Relaxed structures: monolayer ZrS3 on Ta(111)

The learned potential PET-MAD placed the sheet on the contact. DFT then relaxed the sheet and the contact's outer planes.

The sheet on a slab of the contact (S48Ta64Zr16), relaxed in r2SCAN+rVV10:
128
Lattice="-10.9039 -5.1548 0 7.2693 -10.3096 0 0 0 28.3054" pbc="T T F"
Ta 2.12 -11.598 7.055
Ta -2.423 -10.31 7.055
Ta -6.966 -9.021 7.055
Ta 5.301 -8.377 7.055
Ta 0.757 -7.088 7.055
Ta -3.786 -5.799 7.055
Ta -8.329 -4.51 7.055
Ta -0.606 -2.577 7.055
Ta -0.454 -12.243 7.777
Ta -4.998 -10.954 7.777
Ta 2.726 -9.021 7.777
Ta -1.817 -7.732 7.777
Ta -6.361 -6.443 7.777
Ta 1.363 -4.51 7.777
Ta -3.18 -3.222 7.777
Ta 0 0 7.777
Ta -3.029 -12.887 8.552
Ta 4.695 -10.954 8.552
Ta 0.151 -9.665 8.552
Ta -4.392 -8.377 8.552
Ta -8.935 -7.088 8.552
Ta 3.332 -6.444 8.552
Ta -1.212 -5.155 8.552
Ta -5.755 -3.866 8.552
Ta 2.12 -11.598 9.66
Ta -2.423 -10.31 9.66
Ta -6.966 -9.021 9.66
Ta 5.301 -8.377 9.66
Ta 0.757 -7.088 9.66
Ta -3.786 -5.799 9.66
Ta -8.329 -4.51 9.66
Ta -0.606 -2.577 9.66
Ta -0.454 -12.243 10.58
Ta -4.998 -10.954 10.58
Ta 2.726 -9.021 10.58
Ta -1.817 -7.732 10.58
Ta -6.361 -6.443 10.58
Ta 1.363 -4.51 10.58
Ta -3.18 -3.222 10.58
Ta 0 0 10.58
Ta -3.029 -12.887 11.473
Ta 4.695 -10.954 11.473
Ta 0.151 -9.665 11.473
Ta -4.392 -8.377 11.473
Ta -8.935 -7.088 11.473
Ta 3.332 -6.444 11.473
Ta -1.212 -5.155 11.473
Ta -5.755 -3.866 11.473
Ta 0.679 -7.179 12.311
Ta -8.375 -4.493 12.421
Ta -0.562 -2.699 12.389
Ta 2.086 -11.454 12.45
Ta -2.379 -10.133 12.539
Ta 5.27 -8.446 12.523
Ta -3.781 -5.551 12.517
Ta -6.971 -9.054 12.557
Ta 1.298 -4.825 13.259
Ta -0.429 -12.229 13.421
Ta -5.064 -11.117 13.446
Ta -6.417 -6.368 13.399
Ta -0.084 -0.237 13.422
Ta 2.637 -8.781 13.524
Ta -1.901 -7.354 13.564
Ta -3.195 -2.878 13.594
S -2.887 -12.181 13.829
S 4.216 -10.585 13.823
S -4.357 -7.613 13.774
S -8.897 -6.643 13.797
S 1.975 -12.64 14.602
S -7.433 -4.098 14.619
S 0.288 -6.844 14.672
S -1.065 -2.214 14.716
S -6.372 -9.717 14.922
S -2.888 -4.966 14.913
S -2.294 -9.381 14.992
S 4.571 -7.809 14.973
S 1.219 -9.739 15.295
S -3.037 -14.73 15.549
S 1.195 -4.04 15.538
S -6.299 -6.832 15.791
Zr -4.39 -8.487 16.418
Zr -0.558 -8.456 16.57
Zr -4.357 -3.641 16.586
Zr 2.883 -8.65 16.781
Zr -1.046 -13.827 16.868
Zr -4.652 -13.588 16.906
Zr -7.852 -8.478 16.894
Zr -0.691 -3.373 16.963
S -0.775 -11.264 17.388
S -4.418 -11.111 17.42
S 3.003 -11.257 17.523
S -4.266 -6.078 17.641
S -0.732 -5.971 17.609
S 2.889 -6.039 17.584
S -8.254 -6.008 17.784
S -0.81 -0.897 17.776
S -2.531 -8.594 18.342
S -6.227 -3.547 18.389
S -6.025 -8.618 18.59
S 1.052 -8.611 18.571
S -2.679 -3.509 18.565
S -2.775 -13.75 18.713
S 4.589 -8.677 18.743
S 1.134 -3.417 18.74
Zr -2.578 -11.161 19.329
Zr 1.04 -11.245 19.281
Zr -6.197 -11.195 19.451
Zr -6.2 -6.051 19.475
Zr -2.527 -6.083 19.5
Zr 1.098 -6.043 19.491
Zr 4.622 -11.269 19.582
Zr -9.932 -6.034 19.707
S -0.75 -10.158 20.847
S -0.78 -12.224 20.884
S -4.345 -10.104 20.943
S 2.711 -12.318 20.985
S -4.335 -12.171 20.982
S 2.721 -10.245 21.022
S -4.371 -5.016 21.027
S 2.924 -4.99 21.036
S -4.391 -7.087 21.055
S -0.7 -7.115 21.059
S 2.94 -7.06 21.059
S -7.98 -7.038 21.143
S -7.983 -4.965 21.106
S -0.717 -5.04 21.075
S 6.375 -10.211 21.235
S -0.869 -1.98 21.211

The sheet on a slab of the contact (S48Ta72Zr16), relaxed in r2SCAN+rVV10:
136
Lattice="-10.9039 -5.1548 0 7.2693 -10.3096 0 0 0 29.2424" pbc="T T F"
Ta -3.029 -12.887 7.065
Ta 4.695 -10.954 7.065
Ta 0.151 -9.665 7.065
Ta -4.392 -8.377 7.065
Ta -8.935 -7.088 7.065
Ta 3.332 -6.444 7.065
Ta -1.212 -5.155 7.065
Ta -5.755 -3.866 7.065
Ta 2.12 -11.598 7.806
Ta -2.423 -10.31 7.806
Ta -6.966 -9.021 7.806
Ta 5.301 -8.377 7.806
Ta 0.757 -7.088 7.806
Ta -3.786 -5.799 7.806
Ta -8.329 -4.51 7.806
Ta -0.606 -2.577 7.806
Ta -0.454 -12.243 8.583
Ta -4.998 -10.954 8.583
Ta 2.726 -9.021 8.583
Ta -1.817 -7.732 8.583
Ta -6.361 -6.443 8.583
Ta 1.363 -4.51 8.583
Ta -3.18 -3.222 8.583
Ta 0 0 8.583
Ta -3.029 -12.887 9.68
Ta 4.695 -10.954 9.68
Ta 0.151 -9.665 9.68
Ta -4.392 -8.377 9.68
Ta -8.935 -7.088 9.68
Ta 3.332 -6.444 9.68
Ta -1.212 -5.155 9.68
Ta -5.755 -3.866 9.68
Ta 2.12 -11.598 10.564
Ta -2.423 -10.31 10.564
Ta -6.966 -9.021 10.564
Ta 5.301 -8.377 10.564
Ta 0.757 -7.088 10.564
Ta -3.786 -5.799 10.564
Ta -8.329 -4.51 10.564
Ta -0.606 -2.577 10.564
Ta -0.454 -12.243 11.518
Ta -4.998 -10.954 11.518
Ta 2.726 -9.021 11.518
Ta -1.817 -7.732 11.518
Ta -6.361 -6.443 11.518
Ta 1.363 -4.51 11.518
Ta -3.18 -3.222 11.518
Ta 0 0 11.518
Ta -3.029 -12.887 12.508
Ta 4.695 -10.954 12.508
Ta 0.151 -9.665 12.508
Ta -4.392 -8.377 12.508
Ta -8.935 -7.088 12.508
Ta 3.332 -6.444 12.508
Ta -1.212 -5.155 12.508
Ta -5.755 -3.866 12.508
Ta 0.79 -7.047 13.221
Ta -3.752 -5.82 13.287
Ta -8.313 -4.553 13.304
Ta 2.094 -11.621 13.424
Ta -2.482 -10.316 13.369
Ta -6.895 -8.95 13.383
Ta 5.365 -8.422 13.511
Ta -0.696 -2.562 13.6
Ta 2.755 -8.996 14.325
Ta 1.438 -4.323 14.271
Ta -5.075 -10.816 14.422
Ta -1.736 -7.789 14.413
Ta -6.154 -6.098 14.443
Ta -10.842 -5.154 14.382
Ta -0.616 -12.457 14.535
Ta -3.56 -3.406 14.586
S -0.543 -10.051 14.836
S -4.321 -7.756 14.779
S -1.905 -5.344 14.877
S -3.164 -12.194 14.99
S 3.874 -6.934 14.97
S -7.995 -7.529 15.086
S 0.607 -7.249 15.513
S 1.672 -12.468 15.674
S -8.734 -4.365 15.759
S 5.586 -9.494 15.917
S -1.7 -2.55 16.027
S -4.982 -4.939 16.253
S 2.062 -9.725 16.5
S -5.297 -9.675 16.612
S 1.676 -4.713 16.621
S -2.103 -8.271 16.736
Zr -3.371 -13.783 17.411
Zr -6.952 -3.56 17.48
Zr -7.293 -8.691 17.683
Zr 3.913 -8.606 17.652
Zr -3.486 -3.498 17.731
Zr 0.148 -8.675 17.751
Zr -0.057 -3.449 17.814
S 0.187 -0.951 18.352
S 0.067 -11.295 18.504
S 3.799 -11.288 18.496
Zr -3.612 -8.828 18.452
S -7.084 -6.176 18.452
S -3.46 -11.381 18.604
S 3.719 -6.171 18.61
S -0.021 -6.18 18.712
S -3.513 -6.193 18.772
S -1.6 -13.903 19.328
S 5.722 -8.757 19.43
S -5.341 -3.559 19.509
S 2.004 -8.708 19.563
S -1.761 -3.637 19.634
S 1.861 -3.569 19.61
S -5.681 -8.753 19.787
S -1.541 -8.809 19.854
Zr -8.963 -6.136 20.326
Zr -1.67 -1.006 20.344
Zr 1.966 -11.314 20.372
Zr -5.345 -11.418 20.487
Zr -1.629 -11.411 20.495
Zr 1.895 -6.197 20.513
Zr -5.382 -6.127 20.519
Zr -1.738 -6.214 20.669
S -3.501 -15.392 21.873
S 3.806 -10.279 21.927
S -3.461 -2.037 21.924
S 0.14 -1.996 21.919
S 0.233 -12.43 21.995
S -3.502 -10.366 22.019
S 0.196 -10.362 22.044
S 3.736 -7.296 22.041
S -7.252 -7.112 22.04
S -7.253 -5.044 21.958
S -3.495 -12.436 22.051
S -7.14 -10.383 22.08
S 0.134 -5.117 22.132
S -3.636 -7.206 22.171
S 0.139 -7.192 22.19
S -3.603 -5.133 22.168
